Relaxed crystal structures

Ba2InSbSe5 (Cmc21), relaxed in r2SCAN:
{"group": "Cmc2_1", "cell": {"a": 4.32, "b": 19.211, "c": 13.277}, "sites": [["Ba", "4a", 0, 0.1131, 0], ["Ba", "4a", 0, 0.1295, 0.3789], ["In", "4a", 0, 0.4389, 0.2411], ["Sb", "4a", 0, 0.2182, 0.6647], ["Se", "4a", 0, 0.0439, 0.631], ["Se", "4a", 0, 0.2827, 0.0247], ["Se", "4a", 0, 0.3113, 0.3191], ["Se", "4a", 0, 0.3532, 0.6869], ["Se", "4a", 0, 0.4966, 0.9099]]}

Ba2LaInSe5 (Cmc21), relaxed in r2SCAN:
{"group": "Cmc2_1", "cell": {"a": 4.385, "b": 19.336, "c": 13.44}, "sites": [["Ba", "4a", 0, 0.1149, 0], ["Ba", "4a", 0, 0.1279, 0.3639], ["In", "4a", 0, 0.448, 0.2459], ["La", "4a", 0, 0.2098, 0.662], ["Se", "4a", 0, 0.0454, 0.6357], ["Se", "4a", 0, 0.2912, 0.0136], ["Se", "4a", 0, 0.3175, 0.3167], ["Se", "4a", 0, 0.3593, 0.6793], ["Se", "4a", 0, 0.495, 0.9155]]}

Ba2InBSe5 (Pmc21), relaxed in PBE:
{"group": "Pmc2_1", "cell": {"a": 4.377, "b": 9.477, "c": 13.267}, "sites": [["Ba", "2b", 0.5, 0.2599, 0.992], ["Ba", "2b", 0.5, 0.2353, 0.3855], ["In", "2a", 0, 0.8809, 0.2072], ["B", "2a", 0, 0.4898, 0.1544], ["Se", "2b", 0.5, 0.9422, 0.1037], ["Se", "2a", 0, 0.538, 0.0106], ["Se", "2a", 0, 0.6185, 0.2688], ["Se", "2a", 0, 0.2866, 0.188], ["Se", "2a", 0, -0.0244, 0.3921]]}

Ba2InBSe5 (Pmc21), relaxed in r2SCAN:
{"group": "Pmc2_1", "cell": {"a": 4.34, "b": 9.404, "c": 13.22}, "sites": [["Ba", "2b", 0.5, 0.2609, 0.992], ["Ba", "2b", 0.5, 0.2368, 0.3872], ["In", "2a", 0, 0.8806, 0.2098], ["B", "2a", 0, 0.4903, 0.158], ["Se", "2b", 0.5, 0.941, 0.1078], ["Se", "2a", 0, 0.5432, 0.0153], ["Se", "2a", 0, 0.619, 0.2727], ["Se", "2a", 0, 0.2862, 0.1893], ["Se", "2a", 0, 0.9756, 0.3931]]}

Sr2InBSe5 (Pmc21), relaxed in r2SCAN:
{"group": "Pmc2_1", "cell": {"a": 4.18, "b": 9.076, "c": 13.262}, "sites": [["Sr", "2b", 0.5, 0.2368, 0.992], ["Sr", "2b", 0.5, 0.2451, 0.3732], ["In", "2a", 0, 0.8702, 0.197], ["B", "2a", 0, 0.4732, 0.1402], ["Se", "2b", 0.5, 0.9173, 0.0858], ["Se", "2a", 0, 0.5157, -0.0043], ["Se", "2a", 0, 0.6, 0.2561], ["Se", "2a", 0, 0.263, 0.1781], ["Se", "2a", 0, 0.9769, 0.3776]]}

Ba2InBSe5 (Pmc21), relaxed in PBE:
{"group": "Pmc2_1", "cell": {"a": 4.374, "b": 13.434, "c": 9.435}, "sites": [["Ba", "2b", 0.5, 0.0502, 0.261], ["Ba", "2b", 0.5, 0.4338, 0.2535], ["In", "2a", 0, 0.2652, 0.8794], ["B", "2a", 0, 0.2043, 0.4852], ["Se", "2b", 0.5, 0.1617, 0.9422], ["Se", "2a", 0, 0.0618, 0.5309], ["Se", "2a", 0, 0.3176, 0.6123], ["Se", "2a", 0, 0.2397, 0.2811], ["Se", "2a", 0, 0.4465, 0.9782]]}

Ba2InBSe5 (Pmc21), relaxed in PBE:
{"group": "Pmc2_1", "cell": {"a": 4.376, "b": 7.209, "c": 17.618}, "sites": [["Ba", "2b", 0.5, 0.2308, 0.824], ["Ba", "2b", 0.5, 0.7291, 0.0371], ["In", "2a", 0, 0.1638, 0.212], ["B", "2a", 0, 0.2871, -0.0108], ["Se", "2b", 0.5, 0.2502, 0.2909], ["Se", "2a", 0, 0.0328, 0.9511], ["Se", "2a", 0, 0.387, 0.0928], ["Se", "2a", 0, 0.4955, 0.9169], ["Se", "2a", 0, 0.8132, 0.1816]]}

Ba2InBSe5 (Pmc21), relaxed in r2SCAN:
{"group": "Pmc2_1", "cell": {"a": 4.33, "b": 9.526, "c": 13.265}, "sites": [["Ba", "2b", 0.5, 0.6302, 0.845], ["Ba", "2b", 0.5, 0.1523, 0.6986], ["In", "2a", 0, 0.3153, 0.0026], ["B", "2a", 0, 0.9003, -0.0444], ["Se", "2b", 0.5, 0.4194, 0.0885], ["Se", "2a", 0, -0.0893, 0.8098], ["Se", "2a", 0, 0.0503, 0.0555], ["Se", "2a", 0, 0.7177, 0.0234], ["Se", "2a", 0, 0.3677, 0.8129]]}

Ba2InBSe5 (P2/m), relaxed in PBE:
{"group": "P2/m", "cell": {"a": 15.178, "b": 4.395, "c": 9.411, "beta": 113.12}, "sites": [["Ba", "1b", 0, 0.5, 0], ["Ba", "1e", 0.5, 0.5, 0], ["Ba", "2n", 0.6786, 0.5, 0.5856], ["In", "2m", 0.8002, 0, 0.3523], ["B", "2m", 0.773, 0, 0.9217], ["Se", "2n", 0.873, 0.5, 0.513], ["Se", "2m", 0.6329, 0, 0.8371], ["Se", "2m", 0.8693, 0, 0.134], ["Se", "2m", 0.8389, 0, 0.7776], ["Se", "2m", 0.6158, 0, 0.2891]]}

Ba2InBSe5 (Pm), relaxed in r2SCAN:
{"group": "Pm", "cell": {"a": 7.116, "b": 4.329, "c": 9.555, "beta": 111.93}, "sites": [["Ba", "1b", 0.764, 0.5, 0.074], ["Ba", "1b", 0.0569, 0.5, 0.643], ["In", "1a", 0.3755, 0, 0.4211], ["B", "1a", 0.2699, 0, 0.9742], ["Se", "1b", 0.5497, 0.5, 0.5707], ["Se", "1a", 0.976, 0, 0.8973], ["Se", "1a", 0.4698, 0, 0.1805], ["Se", "1a", 0.4119, 0, 0.8336], ["Se", "1a", 0.9946, 0, 0.3623]]}

Cs2InBSe5 (Cc), relaxed in r2SCAN:
{"group": "Cc", "cell": {"a": 15.338, "b": 7.419, "c": 13.076, "beta": 125.3}, "sites": [["Cs", "4a", 0.287, 0.9969, 0.443], ["Cs", "4a", 0.6566, 0.9668, 0.0449], ["In", "4a", -0.0123, 0.0114, 0.1249], ["B", "4a", -0.0454, 0.0246, 0.3689], ["Se", "4a", 0.1034, 0.957, 0.0435], ["Se", "4a", 0.8289, 1.0132, 0.8883], ["Se", "4a", -0.0429, 0.8178, 0.2635], ["Se", "4a", 0.0347, 0.3262, 0.2346], ["Se", "4a", 0.9059, 0.2697, 0.2786]]}

Ba2InBSe5 (Pmm2), relaxed in r2SCAN:
{"group": "Pmm2", "cell": {"a": 4.473, "b": 9.173, "c": 6.724}, "sites": [["Ba", "2h", 0.5, 0.2413, 0.522], ["In", "1b", 0, 0.5, 0.0727], ["B", "1a", 0, 0, 0.0061], ["Se", "2g", 0, 0.1814, 0.1589], ["Se", "1a", 0, 0, 0.7126], ["Se", "1b", 0, 0.5, 0.455], ["Se", "1d", 0.5, 0.5, 0.8696]]}

Ba2BiInSe5 (Cmc21), relaxed in r2SCAN:
{"group": "Cmc2_1", "cell": {"a": 4.342, "b": 19.279, "c": 13.354}, "sites": [["Ba", "4a", 0, 0.1133, 0], ["Ba", "4a", 0, 0.1288, 0.3728], ["In", "4a", 0, 0.4414, 0.2432], ["Bi", "4a", 0, 0.2162, 0.6617], ["Se", "4a", 0, 0.0451, 0.6328], ["Se", "4a", 0, 0.2842, 0.017], ["Se", "4a", 0, 0.3131, 0.3175], ["Se", "4a", 0, 0.357, 0.6838], ["Se", "4a", 0, 0.4961, 0.9117]]}
